Relaxed surfaces of Pb3Zr10B16 (P-6m2)

Miller indices refer to the conventional cell with roughly a = 3.2 Å, c = 41.8 Å. A slab's termination, or an adsorbate's site, needn't be the most stable one. Unless it was free, the lattice is the bulk crystal's, which may come from another functional.

A (10-13) slab (64 B, 12 Pb and 40 Zr atoms), relaxed in r2SCAN with the first 49 atoms held:
116
Lattice="3.2035 0 0 1.6017 42.5552 0 0 0 27.673" pbc="T T F"
B 1.602 6.367 11.559
Zr 3.203 11.752 11.69
Pb 3.203 21.374 11.723
B 3.203 2.718 11.774
B 1.602 36.581 11.926
Zr 1.602 27.548 12.011
B 3.203 32.931 12.142
Zr 1.602 0.874 12.349
B 1.602 9.836 12.25
Zr 3.203 15.144 12.366
B 3.203 6.187 12.466
B 3.203 25.638 12.573
Zr 1.602 31.017 12.703
B 3.203 36.401 12.833
Pb 1.602 40.747 12.757
B 1.602 13.3 12.941
Zr 1.602 4.274 13.027
B 3.203 9.656 13.158
B 3.203 29.102 13.264
Zr 1.602 34.483 13.394
B 1.602 25.451 13.479
B 3.203 2.357 13.588
Zr 1.602 7.74 13.718
B 3.203 13.125 13.849
Pb 1.602 17.564 13.792
B 3.203 32.571 13.956
Zr 3.203 23.613 14.055
Zr 1.602 37.883 14.072
B 1.602 28.92 14.17
B 3.203 5.824 14.279
Zr 1.602 11.209 14.41
Pb 1.602 20.831 14.443
B 1.602 2.175 14.495
B 3.203 36.038 14.647
Zr 3.203 27.005 14.732
B 1.602 32.389 14.862
B 3.203 9.293 14.971
Zr 3.203 0.331 15.07
Zr 1.602 14.601 15.087
B 1.602 5.645 15.187
B 1.602 25.095 15.294
Zr 3.203 30.474 15.423
Pb 3.203 40.204 15.478
B 1.602 35.858 15.554
Zr 3.203 3.731 15.748
B 3.203 12.758 15.662
B 1.602 9.114 15.878
B 1.602 28.56 15.985
Zr 3.203 33.941 16.115
B 1.602 14.269 7.877
Zr 1.602 35.474 8.059
B 3.203 14.181 8.354
Zr 1.602 38.782 8.583
B 3.204 33.754 8.655
Zr 1.602 12.193 8.991
B 3.204 6.799 9.202
B 3.204 37.043 9.239
B 1.602 33.458 9.388
Pb 3.205 41.331 9.42
B 3.203 10.455 9.65
Zr 3.203 1.41 9.713
B 1.602 6.692 9.69
Zr 1.602 15.688 9.671
Zr 3.203 31.536 10.003
B 1.602 36.883 10.113
B 3.203 13.821 10.221
B 1.601 26.03 10.23
Zr 3.203 4.752 10.364
B 1.602 10.207 10.41
B 3.203 25.939 10.713
B 1.601 29.788 10.652
Zr 3.204 35.029 10.736
Pb 3.202 18.17 10.834
B 1.602 2.878 10.914
Zr 3.204 8.326 10.981
B 1.602 13.651 11.119
B 1.602 33.092 11.241
Zr 3.204 38.435 11.29
Zr 1.601 24.059 11.39
B 3.203 29.499 11.418
B 3.203 24.888 16.179
B 1.602 1.82 16.336
Zr 3.203 7.2 16.374
B 1.602 12.574 16.525
B 1.602 31.987 16.708
Pb 3.204 16.921 16.842
Zr 1.602 23.062 16.825
B 3.203 28.398 16.881
Zr 3.203 37.411 16.862
B 1.602 5.34 16.991
Zr 3.203 10.618 17.094
B 3.203 1.638 17.229
Zr 1.602 26.462 17.383
B 1.602 35.506 17.422
B 3.203 31.699 17.475
Pb 3.203 20.274 17.579
B 1.602 8.759 17.715
Zr 3.203 13.923 17.818
B 3.203 5.171 17.859
B 3.203 35.394 17.918
Zr 3.203 42.329 17.887
B 3.203 24.614 18.014
Zr 1.602 29.955 18.12
Zr 1.601 3.273 18.418
Pb 1.601 39.651 18.424
B 3.203 8.467 18.458
B 3.203 28.04 18.728
B 1.602 24.453 18.883
Zr 1.602 6.757 19.035
B 3.203 1.355 19.094
B 1.602 27.745 19.462
B 1.601 1.283 19.599
Zr 3.203 22.76 19.63
Pb 1.6 16.081 19.689
Zr 3.204 26.04 20.065
Pb 1.603 20.029 20.491

A (10-12) slab (64 B, 12 Pb and 40 Zr atoms), relaxed in r2SCAN with the first 51 atoms held:
116
Lattice="3.2035 0 0 0 42.1006 0 0 0 27.9442" pbc="T T F"
B 1.602 10.614 11.633
Zr 1.602 24.6 11.627
Pb 0 18.546 11.755
Zr 0 5.234 11.851
B 0 33.409 11.865
Pb 1.602 41.247 11.974
B 1.602 14.12 12.099
Zr 1.602 28.028 12.083
Pb 0 21.848 12.194
Zr 0 8.738 12.317
B 0 36.916 12.331
B 1.602 3.357 12.534
Zr 1.602 31.535 12.549
Zr 0 12.244 12.783
B 0 26.158 12.767
B 1.602 6.862 13
Zr 1.602 35.038 13.015
Zr 0 15.673 13.239
B 0 29.66 13.233
B 0 3.235 13.451
B 1.602 10.369 13.466
Zr 1.602 38.475 13.472
B 1.602 26.031 13.683
B 0 33.167 13.699
B 0 6.742 13.917
B 1.602 13.871 13.932
Zr 1.602 1.432 14.144
B 1.602 29.537 14.149
B 0 36.671 14.165
B 0 10.248 14.383
Zr 0 24.234 14.377
Pb 1.602 18.181 14.505
Zr 1.602 4.868 14.601
B 1.602 33.043 14.615
Pb 0 40.882 14.725
B 0 13.754 14.849
Zr 0 27.662 14.833
Pb 1.602 21.482 14.944
Zr 1.602 8.372 15.067
B 1.602 36.55 15.081
B 0 2.992 15.284
Zr 0 31.169 15.299
Zr 1.602 11.879 15.533
B 1.602 25.793 15.517
B 0 6.496 15.75
Zr 0 34.673 15.765
Zr 1.602 15.307 15.989
B 1.602 29.295 15.983
B 1.602 2.869 16.201
B 0 10.003 16.216
Zr 0 38.109 16.222
Zr 1.602 35.692 7.642
B 1.602 7.545 7.89
Zr 1.602 39.017 7.941
B 0 33.994 8.342
B 0 7.47 8.385
Pb 0 41.616 8.593
Zr 1.602 2.167 8.718
B 0 37.327 8.718
B 1.602 14.549 8.826
B 1.602 33.759 9.095
Zr 1.602 5.572 9.156
B 0 14.491 9.318
Zr 0 28.328 9.439
Zr 1.602 9.092 9.622
B 1.602 37.23 9.601
B 0 3.705 9.834
Zr 0 31.929 9.832
Zr 1.602 12.601 10.09
B 1.602 26.614 10.114
B 0 7.224 10.255
Zr 0 35.413 10.335
Zr 1.602 16.065 10.537
B 1.602 30.015 10.506
B 1.602 3.588 10.711
Zr 0 38.856 10.669
B 0 10.729 10.763
B 0 26.362 10.861
B 1.602 33.525 10.97
B 1.602 7.104 11.16
B 0 14.245 11.198
Zr 0 1.758 11.356
B 0 29.878 11.388
B 1.602 37.059 11.442
B 0 25.628 16.419
B 1.602 32.797 16.448
B 1.602 6.389 16.617
B 0 13.506 16.673
B 0 29.195 16.903
Zr 0 1.032 16.972
B 1.602 36.298 16.97
B 1.602 9.879 17.125
Zr 1.602 23.782 17.086
B 0 32.591 17.237
Zr 0 4.535 17.285
B 1.602 13.394 17.548
B 0 36.219 17.481
Pb 0 17.741 17.616
Zr 1.602 27.254 17.597
Pb 1.602 40.47 17.668
Zr 0 8.01 17.758
Zr 1.602 30.943 17.997
B 1.602 2.675 18.087
Zr 0 11.523 18.226
Pb 0 21.133 18.199
B 0 25.375 18.224
B 0 2.626 18.595
Zr 0 14.827 18.75
B 0 28.988 18.796
B 1.602 9.632 18.997
B 1.602 25.164 19.022
B 1.602 28.923 19.273
B 0 9.554 19.493
Zr 0 23.778 19.982
Pb 1.602 17.067 20.506
Pb 1.602 21.085 21.126

A (10-16) slab (64 B, 12 Pb and 40 Zr atoms), relaxed in r2SCAN with the first 42 atoms held:
116
Lattice="3.2035 0 0 0 44.9306 0 0 0 25.119" pbc="T T F"
B 1.602 29.962 10.73
B 0 37.559 10.774
B 1.602 5.518 10.936
B 0 13.116 10.98
Zr 0 3.534 11.141
Zr 1.602 11.131 11.184
B 1.602 1.547 11.344
B 0 9.144 11.387
B 0 29.618 11.589
B 1.602 37.217 11.633
Pb 1.602 17.492 11.73
Zr 1.602 27.633 11.792
Zr 0 35.23 11.836
B 0 25.653 11.998
B 1.602 33.248 12.041
B 0 1.204 12.203
B 1.602 8.803 12.247
Pb 0 41.505 12.347
Zr 1.602 44.217 12.433
Zr 0 6.817 12.45
Zr 1.602 14.343 12.465
B 1.602 4.831 12.654
B 0 12.426 12.696
B 1.602 25.305 12.855
B 0 32.903 12.899
Pb 1.602 20.586 12.964
Zr 0 23.393 13.088
Zr 1.602 30.919 13.103
Zr 0 38.45 13.12
B 0 28.934 13.307
B 1.602 36.531 13.35
B 0 4.49 13.513
B 1.602 12.088 13.557
Zr 1.602 2.506 13.718
Zr 0 10.103 13.761
B 0 0.519 13.921
B 1.602 8.117 13.964
B 1.602 28.59 14.165
B 0 36.189 14.21
Pb 0 16.464 14.307
Zr 0 26.605 14.369
Zr 1.602 34.202 14.413
Pb 1.602 22.985 7.417
B 1.602 6.667 7.823
B 0 14.273 7.864
Zr 0 25.717 7.866
B 1.602 27.368 7.905
B 0 34.812 7.927
Zr 0 40.28 7.904
Zr 1.602 33.042 7.966
B 0 6.49 8.275
B 1.602 14.091 8.325
B 0 31.175 8.324
B 1.602 38.677 8.366
Zr 1.602 4.425 8.584
Zr 0 12.042 8.61
B 0 2.598 8.913
Pb 0 18.578 8.943
B 1.602 10.224 8.952
B 1.602 30.729 8.974
B 0 38.25 9.08
Zr 0 28.715 9.151
Zr 1.602 36.219 9.178
Pb 1.602 42.638 9.217
B 1.602 26.719 9.502
B 0 34.245 9.547
B 1.602 2.201 9.584
B 0 9.839 9.654
Zr 0 0.358 9.869
Zr 1.602 7.877 9.853
Zr 0 15.376 9.852
Pb 0 21.661 10.027
B 0 5.833 10.064
B 1.602 13.433 10.118
B 0 26.349 10.301
B 1.602 33.91 10.362
Zr 1.602 24.437 10.478
Zr 0 31.949 10.593
Zr 1.602 39.524 10.583
B 1.602 24.647 14.562
B 0 32.226 14.588
B 1.602 0.16 14.771
B 0 7.766 14.8
Zr 1.602 5.779 14.967
Zr 0 43.178 14.987
Zr 0 13.287 15.083
Pb 1.602 40.411 15.109
B 0 3.82 15.237
B 1.602 11.36 15.255
B 0 24.327 15.382
B 1.602 31.882 15.401
Pb 0 19.523 15.625
Zr 0 29.904 15.773
Zr 1.602 37.31 15.815
Zr 1.602 22.454 15.879
B 1.602 27.868 15.938
B 0 35.443 16.016
B 1.602 3.487 16.057
B 0 11.011 16.072
Zr 0 1.453 16.251
Zr 1.602 9.013 16.304
B 1.602 44.437 16.533
B 0 7.07 16.561
B 0 27.425 16.607
B 1.602 35.019 16.661
B 0 23.764 17.013
Zr 1.602 25.579 16.968
B 1.602 31.332 17.026
Zr 0 33.091 16.998
B 1.602 6.643 17.239
B 0 44.003 17.229
Pb 1.602 15.201 17.271
Zr 0 4.842 17.494
Zr 1.602 12.134 17.523
Zr 1.602 42.296 17.661
Pb 0 39.449 17.835

A (10-10) slab (64 B, 12 Pb and 40 Zr atoms), relaxed in r2SCAN with the first 58 atoms held:
116
Lattice="3.2035 0 0 0 41.7334 0 0 0 27.0219" pbc="T T F"
B 1.602 4.247 11.199
B 1.602 7.785 11.199
B 1.602 11.322 11.199
B 1.602 14.859 11.199
B 1.602 26.875 11.199
B 1.602 30.412 11.199
B 1.602 33.949 11.199
B 1.602 37.486 11.199
Zr 0 2.551 12.124
Zr 0 6.018 12.124
Zr 0 9.552 12.124
Zr 0 13.09 12.124
Zr 0 16.548 12.124
Zr 0 25.185 12.124
Zr 0 28.644 12.124
Zr 0 32.181 12.124
Zr 0 35.716 12.124
Zr 0 39.182 12.124
Pb 1.602 0 13.049
B 1.602 4.248 13.049
B 1.602 7.783 13.049
B 1.602 11.32 13.049
B 1.602 14.853 13.049
Pb 1.602 19.201 13.049
Pb 1.602 22.532 13.049
B 1.602 26.88 13.049
B 1.602 30.413 13.049
B 1.602 33.95 13.049
B 1.602 37.486 13.049
B 0 4.247 13.973
B 0 7.785 13.973
B 0 11.322 13.973
B 0 14.859 13.973
B 0 26.875 13.973
B 0 30.412 13.973
B 0 33.949 13.973
B 0 37.486 13.973
Zr 1.602 2.551 14.898
Zr 1.602 6.018 14.898
Zr 1.602 9.552 14.898
Zr 1.602 13.09 14.898
Zr 1.602 16.548 14.898
Zr 1.602 25.185 14.898
Zr 1.602 28.644 14.898
Zr 1.602 32.181 14.898
Zr 1.602 35.716 14.898
Zr 1.602 39.182 14.898
Pb 0 0 15.823
B 0 4.248 15.823
B 0 7.783 15.823
B 0 11.32 15.823
B 0 14.853 15.823
Pb 0 19.201 15.823
Pb 0 22.532 15.823
B 0 26.88 15.823
B 0 30.413 15.823
B 0 33.95 15.823
B 0 37.486 15.823
B 1.602 7.799 7.892
B 1.602 14.83 7.893
B 1.602 26.903 7.893
B 1.602 33.935 7.892
B 0 7.786 8.395
B 0 14.844 8.39
B 0 26.889 8.39
B 0 33.948 8.395
Zr 1.602 2.609 9.407
Zr 1.602 6.008 9.406
Zr 1.602 9.554 9.408
Zr 1.602 13.08 9.41
Zr 1.602 16.576 9.373
Zr 1.602 25.158 9.373
Zr 1.602 28.653 9.41
Zr 1.602 32.18 9.408
Zr 1.602 35.725 9.406
Zr 1.602 39.124 9.407
Pb 0 0 9.68
Pb 0 19.225 9.93
Pb 0 22.509 9.93
B 0 4.249 10.325
B 0 7.783 10.282
B 0 11.319 10.323
B 0 14.863 10.286
B 0 26.87 10.286
B 0 30.414 10.323
B 0 33.951 10.282
B 0 37.485 10.325
B 1.602 4.236 16.744
B 1.602 7.79 16.696
B 1.602 11.323 16.74
B 1.602 14.872 16.708
B 1.602 26.862 16.708
B 1.602 30.41 16.74
B 1.602 33.943 16.696
B 1.602 37.497 16.744
Zr 0 6.038 17.601
Zr 0 9.553 17.615
Zr 0 13.101 17.619
Zr 0 16.541 17.625
Zr 0 25.192 17.625
Zr 0 28.632 17.619
Zr 0 32.18 17.615
Zr 0 35.696 17.601
Zr 0 2.525 17.755
Zr 0 39.208 17.755
B 1.602 4.301 18.642
B 1.602 11.322 18.63
B 1.602 30.411 18.63
B 1.602 37.433 18.642
Pb 1.602 0 18.829
Pb 1.602 19.103 18.818
Pb 1.602 22.63 18.818
B 0 11.312 19.129
B 0 30.422 19.129
B 0 4.323 19.151
B 0 37.41 19.151

A (10-18) slab (80 B, 15 Pb and 50 Zr atoms), relaxed in r2SCAN with the first 53 atoms held:
145
Lattice="3.2035 0 0 0 47.268 0 0 0 26.9202" pbc="T T F"
B 1.602 26.418 11.2
Zr 0 28.413 11.214
B 1.602 30.408 11.228
Pb 1.602 39.018 11.617
B 1.602 4.35 12.033
Zr 0 6.347 12.048
B 0 21.996 11.991
Zr 1.602 23.987 12.002
B 0 25.982 12.016
Zr 0 41.704 11.998
B 1.602 43.636 11.978
B 1.602 8.343 12.062
B 0 33.965 12.072
Zr 1.602 35.897 12.052
Pb 1.602 16.854 12.399
Zr 1.602 1.921 12.836
Zr 0 19.631 12.828
B 1.602 21.557 12.805
B 0 47.192 12.822
B 0 3.917 12.85
B 1.602 29.541 12.861
Zr 0 31.534 12.874
B 1.602 33.531 12.889
Pb 0 12.611 13.284
B 0 25.115 13.65
B 1.602 42.768 13.611
Zr 0 44.765 13.626
B 1.602 46.76 13.639
B 1.602 7.469 13.692
Zr 0 9.4 13.672
Zr 1.602 27.11 13.664
B 0 29.105 13.677
Pb 0 37.715 14.066
B 1.602 20.693 14.44
Zr 1.602 40.402 14.448
B 0 42.333 14.427
B 0 3.048 14.483
Zr 1.602 5.044 14.497
B 0 7.04 14.511
Zr 0 22.684 14.452
B 1.602 24.68 14.466
B 1.602 32.662 14.521
Zr 0 34.595 14.502
Pb 0 15.552 14.848
Zr 0 0.618 15.286
B 1.602 2.614 15.3
Zr 1.602 18.328 15.277
B 0 20.254 15.254
B 0 28.238 15.311
Zr 1.602 30.231 15.323
B 0 32.229 15.338
B 1.602 45.89 15.271
Pb 1.602 11.308 15.734
Pb 1.602 19.862 7.182
Pb 0 15.14 7.875
Zr 0 22.517 7.878
Zr 1.602 4.55 7.955
Zr 0 34.129 7.978
B 0 2.614 8.106
B 0 6.317 8.101
B 1.602 24.15 8.106
B 1.602 32.241 8.149
B 1.602 35.953 8.106
Zr 0 11.783 8.58
B 1.602 2.122 8.707
Zr 0 0.107 8.762
Zr 1.602 29.718 8.768
B 0 31.746 8.766
B 0 27.894 8.891
Pb 0 40.383 8.864
B 1.602 45.488 8.876
B 1.602 10.139 8.96
Zr 0 37.155 9.332
Zr 1.602 7.604 9.493
Zr 0 25.351 9.492
B 1.602 27.367 9.521
B 0 44.982 9.473
B 0 9.651 9.623
Pb 0 18.169 9.598
B 1.602 23.322 9.619
Zr 1.602 43.09 9.557
B 0 5.594 9.653
B 1.602 35.206 9.666
B 1.602 1.21 10.369
Zr 0 3.204 10.449
B 1.602 5.184 10.434
Zr 1.602 20.944 10.355
B 0 22.869 10.376
B 0 30.838 10.408
Pb 1.602 13.919 10.471
Zr 1.602 32.832 10.49
B 0 34.824 10.457
B 0 0.776 11.178
B 0 8.768 11.225
Zr 1.602 10.755 11.249
B 0 44.07 11.172
Zr 1.602 46.07 11.236
Zr 0 25.813 16.05
Zr 1.602 43.45 16.017
B 1.602 23.84 16.111
B 1.602 27.799 16.134
B 0 41.462 16.08
B 0 45.46 16.103
B 0 6.155 16.162
Zr 1.602 8.09 16.15
Zr 1.602 21.407 16.837
Pb 1.602 36.304 16.773
B 1.602 1.744 16.898
Zr 0 3.718 16.884
B 0 19.425 16.872
B 0 23.402 16.916
B 0 31.357 16.942
Zr 0 39.066 16.857
B 1.602 41.008 16.888
B 1.602 5.708 16.955
Zr 1.602 33.275 16.972
Pb 1.602 14.177 17.436
B 0 1.325 17.676
B 1.602 19.035 17.654
B 1.602 30.911 17.716
B 1.602 26.868 17.771
B 0 44.526 17.752
Zr 1.602 46.571 17.84
Zr 0 28.9 17.855
Zr 0 17.106 17.96
B 0 26.342 18.394
B 1.602 44.005 18.372
Zr 1.602 24.528 18.542
B 1.602 40.134 18.542
Zr 0 42.162 18.498
B 1.602 4.763 18.633
Zr 0 6.634 18.574
Pb 0 9.742 18.572
B 0 22.503 18.562
B 0 0.578 19.219
B 0 4.288 19.236
B 1.602 18.301 19.218
B 1.602 22.013 19.177
B 1.602 30.128 19.247
B 0 39.604 19.179
Zr 0 20.119 19.346
Zr 1.602 2.343 19.377
Zr 0 31.744 19.409
Pb 0 34.94 19.497
Zr 1.602 37.895 19.453

A (10-18) slab (80 B, 15 Pb and 50 Zr atoms), relaxed in r2SCAN with the first 55 atoms held:
145
Lattice="3.2035 0 0 0 47.268 0 0 0 26.8731" pbc="T T F"
B 0 28.07 11.137
Zr 1.602 26.144 11.161
B 0 36.054 11.194
Zr 1.602 38.047 11.206
B 0 40.045 11.221
Pb 1.602 19.124 11.617
B 0 2.013 11.944
Zr 1.602 4.011 11.959
B 0 6.005 11.972
B 0 13.983 12.025
Zr 1.602 15.913 12.004
B 1.602 31.628 11.982
Zr 0 33.624 11.996
B 1.602 35.618 12.01
Pb 1.602 44.228 12.399
B 1.602 1.579 12.76
B 1.602 9.561 12.815
Zr 0 11.557 12.83
B 1.602 13.553 12.844
B 0 27.206 12.773
Zr 1.602 29.198 12.784
B 0 31.193 12.798
Zr 1.602 41.108 12.834
Zr 0 46.915 12.78
B 0 39.176 12.854
Pb 1.602 22.065 13.181
B 0 5.135 13.604
Zr 1.602 7.131 13.618
B 0 9.128 13.632
Zr 0 24.841 13.61
B 1.602 26.767 13.587
B 1.602 34.752 13.643
Zr 0 36.744 13.656
B 1.602 38.742 13.671
Pb 0 17.821 14.066
B 1.602 0.711 14.393
Zr 0 2.708 14.408
B 1.602 4.702 14.421
B 0 30.326 14.432
Zr 1.602 32.321 14.446
B 1.602 12.68 14.474
Zr 0 14.611 14.454
B 0 34.316 14.459
Pb 0 42.926 14.848
B 0 0.276 15.209
B 1.602 25.904 15.222
Zr 0 27.895 15.234
B 1.602 29.89 15.248
Zr 1.602 45.612 15.23
B 0 8.258 15.265
Zr 1.602 10.255 15.279
B 0 12.25 15.293
B 1.602 37.873 15.303
Zr 0 39.805 15.284
Pb 0 20.762 15.63
Pb 1.602 46.89 7.032
Zr 1.602 43.568 7.8
Zr 0 2.41 7.879
Zr 0 14.123 7.935
Pb 1.602 24.949 7.915
Zr 1.602 31.886 7.91
B 1.602 4.091 8.028
B 1.602 12.231 8.102
B 1.602 15.955 8.072
B 0 29.94 8.066
B 0 33.647 8.059
B 0 41.865 8.091
Zr 1.602 9.709 8.741
B 0 11.738 8.717
Zr 0 27.59 8.714
B 1.602 29.469 8.665
B 1.602 41.362 8.747
Zr 0 39.341 8.772
B 0 7.892 8.888
Pb 0 20.518 8.946
B 1.602 37.491 8.874
Zr 0 17.121 9.345
Zr 0 5.332 9.422
Zr 1.602 34.93 9.442
B 1.602 7.368 9.507
B 0 36.966 9.501
B 1.602 3.31 9.568
B 1.602 15.191 9.622
B 0 32.914 9.609
Pb 0 45.608 9.682
Zr 1.602 0.957 10.317
B 0 2.877 10.336
B 1.602 28.524 10.341
B 0 10.836 10.364
Zr 1.602 12.83 10.445
B 0 14.816 10.413
Pb 0 23.43 10.436
Zr 0 30.522 10.408
B 1.602 32.494 10.385
B 1.602 40.494 10.391
Zr 0 42.452 10.403
B 1.602 6.435 11.142
Zr 0 8.427 11.234
B 1.602 10.399 11.17
Zr 0 5.828 16.002
Zr 1.602 23.534 15.989
B 1.602 3.852 16.065
B 1.602 7.816 16.086
B 0 25.473 16.052
B 0 33.46 16.103
Zr 1.602 35.437 16.054
B 0 37.425 16.095
Zr 1.602 1.415 16.79
Pb 1.602 16.425 16.814
B 1.602 29.051 16.848
Zr 0 31.03 16.832
B 0 46.698 16.824
B 0 3.414 16.871
B 0 11.36 16.897
Zr 1.602 13.273 16.923
B 1.602 33.028 16.913
B 0 28.637 17.626
B 1.602 46.294 17.604
B 1.602 6.868 17.723
B 1.602 10.915 17.661
B 0 24.58 17.662
Zr 1.602 38.386 17.699
Pb 1.602 41.465 17.748
Zr 0 8.89 17.797
Zr 1.602 26.624 17.79
B 0 36.52 17.815
Zr 0 44.363 17.912
B 0 6.346 18.346
B 1.602 24.04 18.291
Pb 1.602 19.489 18.446
B 1.602 36.019 18.421
B 0 2.508 18.519
Zr 1.602 4.534 18.496
Zr 0 22.346 18.53
Zr 0 34.124 18.524
B 1.602 32.114 18.575
B 1.602 2.014 19.129
B 1.602 10.1 19.174
B 0 27.914 19.18
B 0 31.621 19.173
B 1.602 45.57 19.176
Zr 0 0.114 19.298
Zr 1.602 29.682 19.325
Zr 0 11.698 19.389
Pb 0 14.786 19.406
